Relaxed crystal structures

MoRu2 (P63/mmc), relaxed in r2SCAN:
{"group": "P6_3/mmc", "cell": {"a": 2.741, "c": 13.085}, "sites": [["Mo", "2c", "1/3", "2/3", 0.25], ["Ru", "4f", "1/3", "2/3", 0.5819]]}

Mo2Ru2N (P63/mmc), relaxed in r2SCAN:
{"group": "P6_3/mmc", "cell": {"a": 2.816, "c": 18.355}, "sites": [["Mo", "4f", "1/3", "2/3", 0.1732], ["Ru", "4f", "1/3", "2/3", 0.5602], ["N", "2d", "1/3", "2/3", 0.75]]}

MoRu (P-3m1), relaxed in r2SCAN:
{"group": "P-3m1", "cell": {"a": 2.749, "c": 8.954}, "sites": [["Mo", "2d", "1/3", "2/3", 0.1385], ["Ru", "2d", "1/3", "2/3", 0.6228]]}

Mo2Os2N (P63/mmc), relaxed in r2SCAN:
{"group": "P6_3/mmc", "cell": {"a": 2.818, "c": 18.537}, "sites": [["Mo", "4f", "1/3", "2/3", 0.1741], ["Os", "4f", "1/3", "2/3", 0.5596], ["N", "2d", "1/3", "2/3", 0.75]]}

Mo2Ir2N (P63/mmc), relaxed in r2SCAN:
{"group": "P6_3/mmc", "cell": {"a": 2.807, "c": 18.768}, "sites": [["Mo", "4f", "1/3", "2/3", 0.1746], ["Ir", "4f", "1/3", "2/3", 0.5624], ["N", "2d", "1/3", "2/3", 0.75]]}

Mo2OsIrN (Pmma), relaxed in r2SCAN:
{"group": "Pmma", "cell": {"a": 18.672, "b": 2.806, "c": 4.869}, "sites": [["Mo", "4i", 0.1743, 0, 0.3329], ["Mo", "4j", 0.1741, 0.5, 0.8321], ["Os", "4i", 0.0618, 0, 0.6655], ["Ir", "4j", 0.0605, 0.5, 0.1661], ["N", "2e", 0.25, 0, 0.6653], ["N", "2f", 0.25, 0.5, 0.1672]]}

Mo2Ir2B (P63/mmc), relaxed in r2SCAN:
{"group": "P6_3/mmc", "cell": {"a": 2.842, "c": 18.973}, "sites": [["Mo", "4f", "1/3", "2/3", 0.1719], ["Ir", "4f", "1/3", "2/3", 0.5589], ["B", "2d", "1/3", "2/3", 0.75]]}

Mo2B (P63/mmc), relaxed in r2SCAN:
{"group": "P6_3/mmc", "cell": {"a": 2.896, "c": 10.724}, "sites": [["Mo", "4f", "1/3", "2/3", 0.1142], ["B", "2d", "1/3", "2/3", 0.75]]}

Ir2TaMo3N3 (P63mc), relaxed in r2SCAN:
{"group": "P6_3mc", "cell": {"a": 2.854, "c": 30.14}, "sites": [["Ta", "2b", "1/3", "2/3", 0.1092], ["Mo", "2b", "1/3", "2/3", 0.205], ["Mo", "2b", "1/3", "2/3", 0.2989], ["Mo", "2b", "1/3", "2/3", 0.3921], ["Ir", "2b", "1/3", "2/3", 0.5382], ["Ir", "2b", "1/3", "2/3", 0.9614], ["N", "2b", "1/3", "2/3", 0.6594], ["N", "2b", "1/3", "2/3", 0.7523], ["N", "2b", "1/3", "2/3", 0.8454]]}

Ir2Mo4N3 (P63/mmc), relaxed in r2SCAN:
{"group": "P6_3/mmc", "cell": {"a": 2.832, "c": 30.042}, "sites": [["Ir", "4f", "1/3", "2/3", 0.0384], ["Mo", "4f", "1/3", "2/3", 0.6083], ["Mo", "4f", "1/3", "2/3", 0.7025], ["N", "2c", "1/3", "2/3", 0.25], ["N", "4f", "1/3", "2/3", 0.1551]]}

Mo2OsIr2N (P3m1), relaxed in r2SCAN:
{"group": "P3m1", "cell": {"a": 2.798, "c": 11.509}, "sites": [["N", "1c", "2/3", "1/3", 0], ["Mo", "1b", "1/3", "2/3", 0.1261], ["Os", "1c", "2/3", "1/3", 0.3094], ["Ir", "1b", "1/3", "2/3", 0.4979], ["Ir", "1c", "2/3", "1/3", 0.6959], ["Mo", "1b", "1/3", "2/3", 0.8795]]}

Mo6Os7Ir2N3 (Cm), relaxed in r2SCAN:
{"group": "Cm", "cell": {"a": 4.845, "b": 8.396, "c": 11.46, "beta": 89.98}, "sites": [["N", "2a", 0.3333, 0, 0], ["N", "4b", 0.3325, 0.3331, -0.0019], ["Mo", "2a", -0.0011, 0, 0.1225], ["Mo", "4b", -0.0009, 0.3332, 0.1231], ["Os", "2a", 0.3337, 0, 0.3102], ["Os", "4b", 0.3322, 0.3328, 0.3098], ["Ir", "2a", -0.0016, 0, 0.4982], ["Os", "4b", 0.0002, 0.3328, 0.498], ["Ir", "2a", 0.3342, 0, 0.6893], ["Os", "4b", 0.3317, 0.3324, 0.6893], ["Mo", "2a", -0.0011, 0, 0.8755], ["Mo", "4b", -0.0009, 0.3332, 0.8756]]}

Mo6Os7Pt2N3 (Cm), relaxed in r2SCAN:
{"group": "Cm", "cell": {"a": 4.852, "b": 8.411, "c": 11.517, "beta": 89.97}, "sites": [["N", "2a", 0.3333, 0, 0], ["N", "4b", 0.3324, 0.3333, -0.0034], ["Mo", "2a", -0.0013, 0, 0.1218], ["Mo", "4b", -0.0013, 0.3331, 0.1226], ["Os", "2a", 0.3372, 0, 0.3076], ["Os", "4b", 0.3304, 0.3311, 0.3059], ["Pt", "2a", -0.0035, 0, 0.4962], ["Os", "4b", 0.0007, 0.3316, 0.4943], ["Pt", "2a", 0.3367, 0, 0.6894], ["Os", "4b", 0.3292, 0.3309, 0.692], ["Mo", "2a", -0.0014, 0, 0.8757], ["Mo", "4b", -0.0013, 0.3328, 0.8769]]}

Mo6Os7Ir2N3 (P-62m), relaxed in r2SCAN:
{"group": "P-62m", "cell": {"a": 4.843, "c": 11.468}, "sites": [["N", "1a", 0, 0, 0], ["N", "2c", "1/3", "2/3", 0], ["Mo", "6i", 0.3337, 0, 0.1235], ["Ir", "2e", 0, 0, 0.3111], ["Os", "4h", "1/3", "2/3", 0.3108], ["Os", "3g", 0.3348, 0, 0.5]]}

Mo6Os7Ir2N3 (Pmm2), relaxed in r2SCAN:
{"group": "Pmm2", "cell": {"a": 34.465, "b": 2.793, "c": 4.844}, "sites": [["N", "1a", 0, 0, 0.6667], ["N", "1b", 0, 0.5, 0.1688], ["Mo", "2e", 0.0411, 0, 0.334], ["Mo", "2f", 0.0412, 0.5, 0.8334], ["Os", "2e", 0.1022, 0, 0.6673], ["Ir", "2f", 0.103, 0.5, 0.1673], ["Os", "2e", 0.1694, 0, 0.3345], ["Ir", "2f", 0.1687, 0.5, 0.834], ["Mo", "2e", 0.2306, 0, 0.6673], ["Mo", "2f", 0.2306, 0.5, 0.1681], ["N", "2e", 0.2714, 0, 0.3347], ["N", "2f", 0.2718, 0.5, 0.8336], ["Mo", "2e", 0.3129, 0, 0.6677], ["Mo", "2f", 0.313, 0.5, 0.1675], ["Os", "2e", 0.3752, 0, 0.3342], ["Os", "2f", 0.3752, 0.5, 0.8343], ["Os", "2e", 0.4387, 0, 0.6675], ["Os", "2f", 0.4387, 0.5, 0.1672], ["Os", "1c", 0.5, 0, 0.3342], ["Os", "1d", 0.5, 0.5, 0.834]]}
